Relaxed point defects in Al2Te2S (Cc)

Each is one defect in a periodic cell, named by the atoms that it adds and removes. Nearby atoms may have rearranged, and its site needn't be the most stable one. Unless it was free, the lattice is the bulk crystal's, which may come from another functional.

One S vacancy (Al20S9Te20, charge +2), loosely relaxed in r2SCAN+rVV10:
49
Lattice="-8.1293 0 -6.7675 6.1058 -10.4791 -0.0115 -10.1882 -3.493 6.8021" pbc="T T T"
Al -2.18 -9.645 -4.314
Al -8.222 -6.145 -4.194
Al -10.093 -3.11 -4.2
Al -3.944 -6.593 -4.149
Te -6.288 -0.81 -3.643
Te -4.314 -11.042 -3.539
Te -6.231 -7.737 -3.529
S -2.13 -7.621 -3.471
Te -4.291 -4.063 -3.493
S -8.279 -4.091 -3.438
Al -0.582 -11.438 -1.134
Al 2.059 -6.963 -1.109
Al -4.256 -11.251 -0.896
Al -12 -10.914 -0.921
Al -10.259 -7.816 -0.876
Al -6.006 -7.382 -0.882
Al -4.077 -4.4 -0.894
Al 0.053 -3.804 -0.883
Al -12.068 -3.863 -0.814
S -10.229 -9.888 -0.143
Te -6.379 -9.889 -0.15
Te -2.17 -9.718 -0.136
S -4.152 -6.456 -0.131
Te -12.373 -6.374 -0.085
Te -0.229 -6.385 -0.11
Te -8.264 -6.277 -0.083
S -10.268 -2.818 -0.1
Te -2.211 -2.741 -0.065
Te -14.136 -9.646 0.006
Te -6.281 -3.159 0
Te -14.364 -2.783 -0.016
Al -1.94 -10.087 2.54
Al -6.176 -9.644 2.47
Al -8.026 -13.623 2.59
Al -8.046 -6.598 2.552
Al -12.311 -6.165 2.553
Al -6.231 -2.689 2.638
Te -4.206 -11.243 3.238
S -0.102 -11.065 3.228
Te -8.39 -11.033 3.203
Te -2.275 -7.549 3.236
Te -10.327 -7.725 3.307
Te -4.222 -4.243 3.331
Te -8.399 -4.068 3.305
S -6.294 -7.651 3.377
S -12.379 -4.139 3.424
Al -8.243 -4.334 5.933
Te -4.307 -13.396 6.622
S -8.282 -6.405 6.678

One S vacancy (Al20S9Te20, charge -2), relaxed in r2SCAN+rVV10:
49
Lattice="-8.1293 0 -6.7675 6.1058 -10.4791 -0.0115 -10.1882 -3.493 6.8021" pbc="T T T"
Al -2.111 -9.652 -4.281
Al -3.942 -6.531 -4.323
Al -8.283 -6.121 -4.316
Al -10.126 -3.053 -4.25
Te -4.306 -11.007 -3.523
Te -6.245 -7.639 -3.515
S -2.205 -7.597 -3.499
S -8.348 -4.084 -3.481
Te -4.309 -4.044 -3.49
Te -6.278 -0.719 -3.501
Al -4.086 -11.238 -0.873
Al -10.266 -7.83 -0.889
Al -5.991 -7.387 -0.876
Al -12.134 -3.839 -0.853
Al -12.148 -10.776 -0.843
Al -4.242 -4.353 -0.825
Al 0.024 -3.895 -0.835
Al 0.681 -10.899 -0.714
Al 2.092 -8.249 -0.547
Te -1.987 -9.859 -0.168
S -4.128 -6.455 -0.182
S -10.26 -9.89 -0.14
Te -6.287 -9.909 -0.143
Te -14.321 -9.572 -0.091
Te -12.393 -6.369 -0.118
Te -0.147 -6.391 -0.131
Te -8.282 -6.292 -0.09
Te -6.44 -3.121 -0.133
S -10.331 -2.831 -0.113
Te -14.419 -2.741 -0.097
Te -2.254 -2.721 -0.105
Al -1.934 -10.096 2.431
Al -6.265 -2.727 2.44
Al -8.144 -13.541 2.538
Al -6.285 -9.702 2.52
Al -8.102 -6.606 2.548
Al -12.363 -6.152 2.534
S -0.156 -11.147 3.219
S -6.285 -7.616 3.249
Te -2.266 -7.572 3.24
Te -4.204 -11.165 3.284
Te -10.374 -7.72 3.308
Te -4.239 -4.222 3.289
S -12.422 -4.086 3.275
Te -8.422 -4.072 3.271
Te -8.328 -11.082 3.42
Al -8.333 -4.262 5.922
Te -4.37 -13.318 6.633
S -8.358 -6.329 6.657

One S vacancy (Al20S9Te20, charge -1, atomic moments summing to 0.4 μB), relaxed in r2SCAN+rVV10:
49
Lattice="-8.1293 0 -6.7675 6.1058 -10.4791 -0.0115 -10.1882 -3.493 6.8021" pbc="T T T"
Al -2.107 -9.658 -4.261
Al -3.962 -6.574 -4.292
Al -8.263 -6.15 -4.293
Al -10.099 -3.08 -4.25
Te -4.292 -11.03 -3.521
Te -6.247 -7.692 -3.501
S -2.194 -7.603 -3.486
S -8.314 -4.105 -3.487
Te -4.308 -4.058 -3.523
Te -6.242 -0.718 -3.462
Al -4.118 -11.285 -0.873
Al -10.269 -7.802 -0.875
Al -6.001 -7.39 -0.865
Al -4.217 -4.317 -0.864
Al -12.133 -3.879 -0.862
Al 0.087 -3.904 -0.854
Al -12.136 -10.819 -0.832
Al 0.464 -10.685 -0.788
Al 1.909 -8.203 -0.738
S -4.176 -6.397 -0.153
S -10.291 -9.86 -0.11
Te -6.286 -9.912 -0.121
Te -14.412 -9.766 -0.087
Te -2.084 -9.787 -0.129
Te -12.422 -6.41 -0.113
Te -0.183 -6.413 -0.133
Te -8.266 -6.254 -0.092
S -10.325 -2.877 -0.117
Te -6.32 -2.901 -0.143
Te -2.193 -2.757 -0.11
Te -14.401 -2.748 -0.11
Al -8.104 -13.556 2.508
Al -1.946 -10.081 2.484
Al -6.253 -9.688 2.538
Al -8.076 -6.597 2.542
Al -12.346 -6.166 2.537
Al -6.231 -2.685 2.471
Te -4.207 -11.189 3.298
Te -8.362 -11.076 3.347
S -0.155 -11.109 3.255
Te -10.345 -7.724 3.304
S -6.277 -7.614 3.279
Te -2.276 -7.554 3.254
Te -4.228 -4.229 3.276
S -12.412 -4.102 3.295
Te -8.393 -4.06 3.257
Al -8.289 -4.296 5.905
Te -4.318 -13.363 6.656
S -8.303 -6.353 6.67

One Te vacancy (Al20S10Te19, charge +2), loosely relaxed in r2SCAN+rVV10:
49
Lattice="-8.1293 0 -6.7675 6.1058 -10.4791 -0.0115 -10.1882 -3.493 6.8021" pbc="T T T"
Al -8.222 -6.166 -4.309
Al -10.069 -3.141 -4.279
Al -2.099 -9.6 -4.203
Al -3.976 -6.584 -4.241
Te -4.291 -11.045 -3.619
Te -6.24 -7.727 -3.512
S -2.154 -7.549 -3.469
S -8.274 -4.123 -3.497
Te -4.323 -4.058 -3.539
Te -6.189 -0.726 -3.527
Al -4.757 -11.453 -1.132
Al 0.762 -11.121 -1.083
Al -10.317 -7.624 -0.96
Al -12.268 -10.967 -0.912
Al 1.937 -7.728 -0.927
Al -6.024 -7.28 -0.922
Al -4.183 -4.326 -0.905
Al -12.151 -3.956 -0.905
Al 0.094 -3.931 -0.913
S -10.258 -9.897 -0.597
Te -0.26 -6.458 -0.174
Te -6.349 -9.768 -0.061
Te -14.374 -9.686 -0.078
Te -12.485 -6.427 -0.088
S -4.209 -6.367 -0.117
Te -8.284 -6.186 -0.095
Te -14.382 -2.773 -0.13
S -10.391 -2.838 -0.147
Te -6.325 -2.843 -0.116
Te -2.169 -2.793 -0.135
Te -12.407 -13.431 -0.04
S 1.903 -9.713 0.055
Al -8.007 -13.551 2.465
Al -8.037 -6.586 2.538
Al -6.148 -9.637 2.598
Al -12.329 -6.175 2.567
Al -6.211 -2.67 2.569
Te -4.174 -11.295 3.223
Te -8.337 -11.037 3.237
Te -10.31 -7.731 3.25
Te -2.279 -7.565 3.168
Te -4.211 -4.276 3.236
S 0.021 -11.076 3.268
S -6.231 -7.572 3.32
Te -8.391 -4.047 3.252
S -12.421 -4.132 3.394
Al -1.862 -10.098 3.818
Al -8.259 -4.343 5.891
S -8.302 -6.399 6.651

One Te vacancy (Al20S10Te19, charge -2), relaxed in r2SCAN+rVV10:
49
Lattice="-8.1293 0 -6.7675 6.1058 -10.4791 -0.0115 -10.1882 -3.493 6.8021" pbc="T T T"
Al -1.923 -9.241 -4.445
Al -10.115 -3.009 -4.265
Al -3.943 -6.612 -4.182
Al -8.274 -6.159 -4.21
Te -4.151 -10.948 -3.643
Te -4.348 -4.042 -3.614
Te -6.267 -7.698 -3.477
S -8.346 -4.083 -3.501
Te -6.234 -0.626 -3.509
S -2.351 -7.567 -3.025
Al -4.142 -11.268 -1.008
Al -4.245 -4.276 -0.956
Al 0.084 -10.831 -0.924
Al 2.072 -7.814 -0.85
Al -6.039 -7.401 -0.856
Al -12.113 -3.931 -0.899
Al 0.07 -3.689 -0.89
Al -10.346 -8.102 -0.836
S -10.282 -2.879 -0.278
Te -12.44 -6.5 -0.156
Te -6.372 -2.894 -0.212
Te -2.255 -2.724 -0.15
Al -11.73 -11.918 -0.136
Te -6.276 -9.918 -0.143
S 1.865 -9.861 -0.079
Te -2.165 -9.741 -0.091
Te -8.373 -6.417 -0.109
S -4.3 -6.293 -0.085
Te 0.009 -6.253 -0.086
Te -14.317 -2.786 -0.098
Te -13.976 -10.261 -0.014
S -10.265 -10.113 0.019
Al -6.24 -2.697 2.439
Al -8.023 -13.583 2.508
Al -2.019 -10.191 2.522
Al -6.121 -9.709 2.524
Al -8.063 -6.601 2.52
Al -12.333 -6.193 2.476
Te -8.411 -4.042 3.083
S -0.15 -11.134 3.223
Te -4.225 -4.225 3.23
Te -8.311 -11.059 3.313
Te -10.338 -7.723 3.315
S -6.285 -7.631 3.288
Te -2.265 -7.641 3.287
S -12.328 -4.143 3.263
Te -4.217 -11.238 3.357
Al -8.652 -3.703 5.747
S -8.604 -5.783 6.64

One Te vacancy (Al20S10Te19, charge +1, atomic moments summing to 0.4 μB), loosely relaxed in r2SCAN+rVV10:
49
Lattice="-8.1293 0 -6.7675 6.1058 -10.4791 -0.0115 -10.1882 -3.493 6.8021" pbc="T T T"
Al -3.984 -6.556 -4.266
Al -8.23 -6.169 -4.307
Al -2.073 -9.59 -4.228
Al -10.061 -3.128 -4.226
Te -4.302 -11.029 -3.626
Te -6.243 -7.727 -3.527
S -2.152 -7.518 -3.533
S -8.27 -4.136 -3.469
Te -4.351 -4.063 -3.472
Te -6.268 -0.7 -3.466
Al -4.367 -0.989 -1.432
Al -4.721 -11.437 -1.138
Al 1.957 -7.818 -0.917
Al -10.32 -7.607 -0.925
Al -6.026 -7.303 -0.927
Al 0.112 -3.955 -0.891
Al -12.166 -3.925 -0.893
Al -4.277 -4.353 -0.808
S -10.293 -9.885 -0.587
Te -0.24 -6.483 -0.17
Te -14.412 -2.751 -0.157
Te -6.375 -9.79 -0.073
Te -14.407 -9.66 -0.102
S -4.181 -6.446 -0.146
Te -8.275 -6.168 -0.101
Te -2.173 -2.861 -0.098
S -10.396 -2.825 -0.135
Te -6.251 -2.765 -0.116
S 1.91 -9.785 0.002
Te -12.483 -6.385 -0.025
Al -8.213 -13.515 2.435
Al -8.055 -6.549 2.535
Al -6.218 -2.66 2.493
Al -6.184 -9.627 2.586
Al -12.402 -6.148 2.644
Te -4.198 -11.265 3.217
Te -2.292 -7.552 3.201
S -0.009 -11.091 3.303
Te -8.369 -10.997 3.25
Te -10.342 -7.674 3.267
S -6.254 -7.557 3.302
Te -4.216 -4.258 3.259
Te -8.399 -4.032 3.26
S -12.618 -4.075 3.49
Al -1.877 -10.092 3.829
Al -4.178 -10.952 5.856
Al -8.3 -4.329 5.899
S -8.297 -6.394 6.649
Te -4.328 -13.42 6.696

One Te vacancy (Al20S10Te19, charge -1, atomic moments summing to 0.4 μB), loosely relaxed in r2SCAN+rVV10:
49
Lattice="-8.1293 0 -6.7675 6.1058 -10.4791 -0.0115 -10.1882 -3.493 6.8021" pbc="T T T"
Al -2.051 -9.492 -4.502
Al -10.13 -3.06 -4.263
Al -3.924 -6.645 -4.196
Al -8.248 -6.16 -4.203
Te -4.236 -10.997 -3.616
Te -4.325 -4.08 -3.613
Te -6.244 -7.711 -3.453
S -8.355 -4.095 -3.468
Te -6.233 -0.686 -3.548
S -2.194 -7.634 -3.289
Al -4.148 -11.285 -0.961
Al -4.233 -4.285 -0.951
Al 0.065 -10.851 -0.942
Al 2.018 -7.818 -0.869
Al -12.127 -3.941 -0.906
Al 0.051 -3.659 -0.859
Al -10.307 -8.015 -0.824
Al -6.006 -7.394 -0.824
Al -11.771 -11.661 -0.629
S -10.306 -2.895 -0.243
Te -6.377 -2.915 -0.206
Te -6.251 -9.901 -0.063
S 1.845 -9.87 -0.108
Te -2.17 -9.738 -0.095
Te -12.432 -6.491 -0.134
S -4.209 -6.329 -0.141
Te -0.005 -6.239 -0.08
Te -14.306 -2.731 -0.093
Te -2.275 -2.699 -0.131
Te -14.042 -10.225 -0.034
S -10.253 -10.067 -0.047
Te -8.319 -6.382 -0.041
S -16.783 -5.729 -0.048
Al -6.241 -2.703 2.448
Al -8.036 -13.573 2.509
Al -1.969 -10.167 2.53
Al -12.327 -6.185 2.498
Al -6.151 -9.7 2.607
Al -8.049 -6.593 2.596
S -0.132 -11.141 3.243
Te -4.242 -4.258 3.229
Te -8.411 -4.03 3.168
Te -4.191 -11.295 3.343
Te -8.352 -11.05 3.301
Te -10.33 -7.709 3.35
Te -2.254 -7.63 3.295
S -12.361 -4.138 3.294
S -6.282 -7.636 3.387
Al -8.594 -3.664 5.841

One Al vacancy (Al19S10Te20, charge -3), loosely relaxed in r2SCAN+rVV10:
49
Lattice="-8.1293 0 -6.7675 6.1058 -10.4791 -0.0115 -10.1882 -3.493 6.8021" pbc="T T T"
Al -8.239 -6.154 -4.288
Al -10.102 -3.11 -4.271
Al -2.049 -9.732 -4.197
Al -3.982 -6.593 -4.225
Te -4.24 -4.06 -3.556
Te -4.313 -11.055 -3.538
Te -6.261 -7.714 -3.469
S -8.302 -4.113 -3.488
Te -6.076 -0.568 -3.514
S -2.233 -7.651 -3.447
Al 0.105 -10.819 -0.985
Al 1.975 -7.824 -0.998
Al 0.086 -3.878 -0.962
Al -4.221 -11.306 -0.897
Al -10.305 -7.791 -0.875
Al -4.177 -4.27 -0.93
Al -12.11 -10.905 -0.834
Al -6.002 -7.381 -0.837
Al -12.231 -3.856 -0.828
S -10.289 -9.868 -0.155
S -10.343 -2.898 -0.176
Te -6.323 -9.886 -0.08
Te -14.364 -9.771 -0.058
Te -2.2 -9.794 -0.105
Te -12.381 -6.398 -0.057
Te -0.168 -6.383 -0.146
Te -8.273 -6.265 -0.096
S -4.198 -6.33 -0.141
Te -6.297 -2.877 -0.149
Te -2.159 -2.739 -0.124
S 1.757 -9.761 0.036
Te -14.401 -2.818 -0.019
Al -1.97 -10.116 2.517
Al -6.247 -2.724 2.513
Al -6.308 -9.632 2.624
Al -8.087 -6.595 2.56
Al -12.176 -6.097 2.637
Te -10.276 -7.894 3.242
Te -2.253 -7.565 3.239
S -6.189 -7.503 3.196
Te -8.449 -4.048 3.211
Te -8.24 -11.177 3.256
Te -4.235 -11.191 3.299
S -0.174 -11.132 3.257
Te -4.225 -4.243 3.28
S -12.237 -4.246 3.574
Al -8.197 -4.251 5.874
S -8.29 -6.362 6.545
Te -4.279 -13.401 6.698

One Al vacancy (Al19S10Te20, charge -2, atomic moments summing to 0.6 μB), relaxed in r2SCAN+rVV10:
49
Lattice="-8.1293 0 -6.7675 6.1058 -10.4791 -0.0115 -10.1882 -3.493 6.8021" pbc="T T T"
Al -8.237 -6.172 -4.255
Al -10.084 -3.121 -4.271
Al -1.976 -9.695 -4.216
Al -3.995 -6.61 -4.247
Te -4.292 -4.08 -3.56
Te -4.194 -11.062 -3.526
Te -6.257 -7.747 -3.474
S -2.213 -7.621 -3.472
S -8.289 -4.12 -3.477
Te -5.886 -0.417 -3.491
Al -4.184 -11.323 -0.888
Al 0.131 -10.808 -0.918
Al -10.301 -7.801 -0.877
Al 1.933 -7.794 -0.948
Al -4.178 -4.287 -0.927
Al 0.094 -3.869 -0.925
Al -12.115 -10.909 -0.839
Al -6.001 -7.397 -0.843
Al -12.216 -3.85 -0.828
S -10.297 -9.876 -0.15
S -10.324 -2.911 -0.162
Te -6.301 -2.873 -0.162
Te -6.324 -9.922 -0.121
Te -14.371 -9.758 -0.081
Te -2.19 -9.769 -0.105
Te -12.393 -6.407 -0.093
Te -0.197 -6.378 -0.117
Te -8.271 -6.275 -0.098
S -4.208 -6.342 -0.129
Te -2.167 -2.744 -0.123
S 1.828 -9.763 0.028
Te -14.379 -2.789 -0.013
Al -2.005 -10.109 2.516
Al -8.069 -6.609 2.545
Al -6.252 -2.707 2.506
Al -6.32 -9.702 2.561
Al -12.263 -6.144 2.577
S -6.221 -7.592 3.213
Te -2.277 -7.563 3.245
Te -8.428 -4.072 3.219
Te -4.272 -11.24 3.296
S -0.205 -11.12 3.256
Te -8.485 -11.04 3.26
Te -10.287 -7.848 3.266
Te -4.223 -4.22 3.276
S -12.303 -4.27 3.517
Al -8.16 -4.254 5.883
S -8.285 -6.354 6.588
Te -4.246 -13.411 6.697

One interstitial S atom (Al20S11Te20, charge -2), loosely relaxed in r2SCAN+rVV10:
51
Lattice="-8.1293 0 -6.7675 6.1058 -10.4791 -0.0115 -10.1882 -3.493 6.8021" pbc="T T T"
Al -3.126 -6.285 -4.63
Al -2.152 -9.682 -4.18
Al -10.17 -3.069 -4.181
Al -8.343 -6.189 -4.133
Te -4.206 -4.096 -3.563
Te -4.352 -11.026 -3.505
Te -6.225 -7.506 -3.521
S -8.344 -4.064 -3.508
Te -6.267 -0.738 -3.391
S -2.469 -7.777 -3.145
S -9.844 -10.212 -1.46
Al -6.087 -7.355 -0.951
Al -4.161 -11.23 -0.856
Al 1.791 -7.788 -0.863
Al -4.183 -4.363 -0.912
Al -11.972 -10.794 -0.824
Al -16.382 -4.275 -0.777
Al -12.131 -3.843 -0.818
Al -0.025 -10.896 -0.683
Al -10.42 -8.109 -0.715
Al 0.076 -3.827 -0.664
S 1.884 -9.886 -0.24
Te -6.384 -3.04 -0.206
S -10.298 -2.846 -0.151
Te -6.326 -9.876 -0.13
Te -0.317 -6.372 -0.06
Te -12.422 -6.323 -0.054
Te -12.383 -13.324 -0.036
Te -2.231 -9.733 0.04
Te -8.422 -6.436 -0.029
S -4.338 -6.357 -0.025
S -16.406 -6.316 0.037
Te -14.382 -2.747 0.01
Te -2.253 -2.736 -0.05
S -11.336 -9.499 1.025
Al -6.239 -2.687 2.426
Al -6.254 -9.668 2.517
Al -8.052 -6.563 2.58
Al -12.338 -6.052 2.584
Al -8.126 -13.515 2.655
S 0.064 -11.016 2.663
Al -1.949 -10.045 2.96
Te -4.326 -11.262 3.245
Te -8.496 -10.973 3.277
S -6.29 -7.616 3.335
Te -2.43 -7.438 3.316
Te -4.29 -4.216 3.325
Te -8.376 -4.015 3.321
S -12.389 -4.005 3.369
Te -10.312 -7.506 3.523
Te -6.334 -9.823 6.575

One interstitial S atom (Al20S11Te20, charge -1, atomic moments summing to 0.6 μB), loosely relaxed in r2SCAN+rVV10:
51
Lattice="-8.1293 0 -6.7675 6.1058 -10.4791 -0.0115 -10.1882 -3.493 6.8021" pbc="T T T"
Al -3.046 -6.257 -4.65
Al -2.187 -9.69 -4.184
Al -8.299 -6.043 -4.222
Al -10.164 -3.05 -4.193
Te -4.23 -4.136 -3.559
Te -4.381 -11.029 -3.49
Te -6.347 -7.588 -3.484
S -8.296 -3.967 -3.513
Te -6.277 -0.706 -3.379
S -2.636 -7.797 -3.136
S -9.894 -10.141 -1.519
Al 1.814 -7.787 -0.869
Al -6.112 -7.359 -0.876
Al -4.174 -4.36 -0.9
Al -4.174 -11.246 -0.844
Al -11.991 -10.8 -0.836
Al -16.382 -4.266 -0.773
Al -12.118 -3.863 -0.826
Al -0.009 -10.892 -0.674
Al 0.08 -3.795 -0.688
Al -10.422 -8.102 -0.623
S 1.881 -9.865 -0.186
Te -6.377 -3.038 -0.207
Te -6.352 -9.887 -0.134
Te -12.448 -6.358 -0.067
Te -0.302 -6.349 -0.097
S -10.297 -2.86 -0.138
Te -2.252 -2.723 -0.056
Te -12.397 -13.326 -0.042
Te -8.436 -6.405 -0.004
S -4.334 -6.362 -0.019
S -16.399 -6.31 0.032
Te -14.37 -2.742 -0.012
Te -2.232 -9.73 0.05
S -11.254 -9.577 1.059
Al -6.22 -2.728 2.426
Al -6.262 -9.67 2.515
Al -8.13 -13.515 2.634
Al -8.034 -6.552 2.602
Al -12.351 -6.072 2.571
S 0.064 -11.057 2.7
Al -1.972 -10.095 2.868
Te -4.348 -11.284 3.23
Te -8.492 -10.979 3.283
S -6.251 -7.612 3.316
Te -2.265 -7.42 3.329
Te -4.249 -4.266 3.315
Te -8.372 -4.013 3.327
S -12.419 -4.037 3.377
Te -10.31 -7.507 3.507
Te -6.322 -9.801 6.584

One interstitial S atom (Al20S11Te20, charge -3, atomic moments summing to 0.4 μB), loosely relaxed in r2SCAN+rVV10:
51
Lattice="-8.1293 0 -6.7675 6.1058 -10.4791 -0.0115 -10.1882 -3.493 6.8021" pbc="T T T"
Al -3.149 -6.358 -4.621
Al -2.139 -9.706 -4.15
Al -8.339 -6.206 -4.162
Al -10.171 -3.096 -4.174
Te -4.166 -4.112 -3.576
Te -4.353 -11.05 -3.505
Te -6.203 -7.498 -3.517
S -8.34 -4.081 -3.513
Te -6.263 -0.742 -3.319
S -2.481 -7.819 -3.096
S -9.868 -10.405 -1.521
Al -4.191 -11.216 -0.851
Al 1.779 -7.745 -0.886
Al -6.074 -7.297 -0.933
Al -4.167 -4.362 -0.927
Al -12.011 -10.823 -0.83
Al -10.349 -8.217 -0.756
Al -12.14 -3.865 -0.779
Al -16.377 -4.219 -0.744
Al 0.096 -3.794 -0.709
Al -0.019 -10.899 -0.547
S 1.898 -9.833 -0.242
Te -6.386 -3.073 -0.212
Te -6.352 -9.835 -0.147
S -4.27 -6.362 -0.051
Te -0.32 -6.33 -0.086
S -10.317 -2.826 -0.135
Te -12.418 -13.341 -0.009
Te -8.265 -13.197 0.048
Te -2.266 -9.722 0.042
Te -8.376 -6.366 -0.026
S -16.409 -6.273 0.043
Te -12.404 -6.322 -0.046
Te -2.249 -2.736 -0.042
S -11.373 -9.573 1.023
Al -6.217 -2.694 2.415
S 0.044 -11.001 2.527
Al -6.292 -9.636 2.508
Al -8.002 -6.474 2.547
Al -12.327 -6.043 2.55
Al -8.128 -13.524 2.697
Al -1.989 -10.085 2.952
Te -4.401 -11.258 3.233
Te -8.523 -10.966 3.262
S -6.294 -7.593 3.344
Te -2.399 -7.453 3.259
Te -4.293 -4.231 3.352
S -12.398 -4.026 3.422
Te -8.363 -3.942 3.36
Te -10.27 -7.468 3.48
Te -6.352 -9.801 6.559

One interstitial Te atom (Al20S10Te21, charge -2), loosely relaxed in r2SCAN+rVV10:
51
Lattice="-8.1293 0 -6.7675 6.1058 -10.4791 -0.0115 -10.1882 -3.493 6.8021" pbc="T T T"
Al -3.823 -6.554 -4.443
Al -1.943 -9.646 -4.342
Al -8.237 -6.205 -4.267
Al -10.126 -3.113 -4.246
Te -4.093 -11.046 -3.592
Te -4.23 -4.059 -3.595
S -2.154 -7.63 -3.482
Te -6.097 -7.521 -3.497
S -8.327 -4.147 -3.518
Te -6.251 -0.852 -3.473
Al -11.42 -11.186 -1.269
S 2.099 -9.907 -1.108
Al 2.044 -7.648 -1.073
Al -4.183 -11.264 -0.964
Al -10.264 -7.812 -0.876
Al -5.972 -7.374 -0.863
Al -4.218 -4.327 -0.919
Al 0.107 -3.95 -0.891
Al -12.149 -3.831 -0.8
Al 0.064 -10.948 -0.708
Te -6.411 -9.92 -0.305
Te -2.255 -9.728 -0.182
Te -12.377 -6.385 -0.162
Te -6.383 -3.067 -0.154
S -10.276 -2.849 -0.201
Te -0.171 -6.5 -0.144
S -4.156 -6.383 -0.132
Te -8.263 -6.261 -0.132
Te -2.168 -2.825 -0.123
S -10.521 -9.72 0.153
Te -14.346 -2.977 0.259
Te 0.684 -10.566 1.915
Al -6.312 -9.662 2.36
Al -1.855 -10.156 2.531
Al -8.07 -6.618 2.498
Al -12.285 -6.151 2.481
Al -6.335 -2.45 2.67
Te -4.339 -11.173 3.051
Te -8.484 -10.949 3.11
S -6.237 -7.618 3.148
Al -8.003 -13.591 3.285
Te -10.33 -7.754 3.288
Te -2.251 -7.601 3.257
Te -8.351 -4.158 3.288
S -12.128 -4.122 3.251
Te -4.311 -4.093 3.331
S -1.267 -11.508 4.321
Al -8.123 -4.425 5.947
Te -5.989 -9.962 6.526
Te -4.144 -13.455 6.588
S -8.223 -6.533 6.61

One interstitial Te atom (Al20S10Te21, charge -1, atomic moments summing to 0.6 μB), relaxed in r2SCAN+rVV10:
51
Lattice="-8.1293 0 -6.7675 6.1058 -10.4791 -0.0115 -10.1882 -3.493 6.8021" pbc="T T T"
Al -1.975 -9.634 -4.375
Al -3.858 -6.609 -4.434
Al -8.249 -6.2 -4.288
Al -10.116 -3.128 -4.24
Te -4.094 -11.063 -3.563
Te -4.27 -4.104 -3.579
Te -6.265 -0.878 -3.58
Te -6.161 -7.624 -3.523
S -2.166 -7.642 -3.472
S -8.315 -4.154 -3.503
Al -11.428 -11.145 -1.239
S 2.051 -9.908 -1.156
Al 2.032 -7.636 -1.096
Al -4.166 -11.284 -0.931
Al 0.009 -10.909 -0.946
Al -10.266 -7.772 -0.877
Al -5.99 -7.395 -0.868
Al -4.203 -4.325 -0.912
Al 0.108 -3.938 -0.901
Al -12.127 -3.849 -0.762
Te -6.38 -9.93 -0.276
Te -2.227 -9.719 -0.175
Te -0.177 -6.487 -0.161
Te -12.408 -6.4 -0.166
S -10.247 -2.869 -0.177
S -4.18 -6.385 -0.143
Te -8.243 -6.223 -0.135
Te -6.33 -2.945 -0.056
Te -2.166 -2.814 -0.113
S -10.481 -9.687 0.155
Te -14.342 -2.965 0.244
Te 0.742 -10.636 1.87
Al -6.291 -9.65 2.385
Al -1.837 -10.141 2.547
Al -8.06 -6.609 2.5
Al -12.309 -6.188 2.48
Al -6.319 -2.455 2.858
Te -4.31 -11.168 3.066
Te -8.477 -10.937 3.094
Al -8.008 -13.585 3.203
S -6.233 -7.607 3.172
Te -2.256 -7.591 3.242
Te -10.323 -7.753 3.283
S -12.156 -4.157 3.25
Te -8.361 -4.144 3.301
Te -4.296 -4.118 3.362
S -1.222 -11.446 4.356
Al -8.129 -4.43 5.956
Te -5.998 -9.971 6.538
Te -4.151 -13.44 6.563
S -8.226 -6.532 6.628

One interstitial Te atom (Al20S10Te21, charge -3, atomic moments summing to 0.4 μB), loosely relaxed in r2SCAN+rVV10:
51
Lattice="-8.1293 0 -6.7675 6.1058 -10.4791 -0.0115 -10.1882 -3.493 6.8021" pbc="T T T"
Al -3.831 -6.568 -4.45
Al -1.943 -9.658 -4.335
Al -8.286 -6.244 -4.256
Al -10.197 -3.122 -4.261
Te -4.09 -11.052 -3.595
Te -4.191 -4.065 -3.637
S -2.153 -7.633 -3.493
S -8.416 -4.181 -3.517
Te -6.262 -0.87 -3.479
Te -6.102 -7.456 -3.422
S -9.241 -11.414 -2.317
Al -11.275 -11.203 -1.278
S 2.121 -9.944 -1.177
Al 2.029 -7.696 -1.07
Al -4.185 -11.249 -0.966
Al -4.222 -4.297 -0.956
Al -10.248 -7.821 -0.899
Al 0.096 -3.978 -0.881
Al -12.175 -3.809 -0.864
Al -5.959 -7.326 -0.801
Al 0.079 -10.952 -0.69
Te -6.388 -9.88 -0.255
Te -2.258 -9.729 -0.206
Te -12.358 -6.368 -0.214
Te -6.382 -3.072 -0.192
S -10.318 -2.834 -0.207
Te -0.182 -6.527 -0.14
Te -8.274 -6.257 -0.087
S -4.12 -6.344 -0.128
Te -2.161 -2.811 -0.14
S -10.627 -9.67 0.204
Te -14.355 -3.021 0.289
Te 0.777 -10.435 1.857
Al -6.26 -9.672 2.41
Al -12.249 -6.168 2.434
Al -1.791 -10.339 2.47
Al -8.059 -6.611 2.547
Al -6.515 -2.266 2.568
Te -4.306 -11.219 3.093
Te -8.452 -10.961 3.105
Al -8 -13.626 3.228
Te -2.241 -7.709 3.24
S -6.215 -7.616 3.176
S -12.117 -4.154 3.237
Te -10.314 -7.782 3.293
Te -4.434 -3.972 3.285
Te -8.369 -4.171 3.354
Al -8.147 -4.46 5.977
Te -6.04 -9.984 6.537
Te -4.131 -13.425 6.594
S -8.245 -6.563 6.655
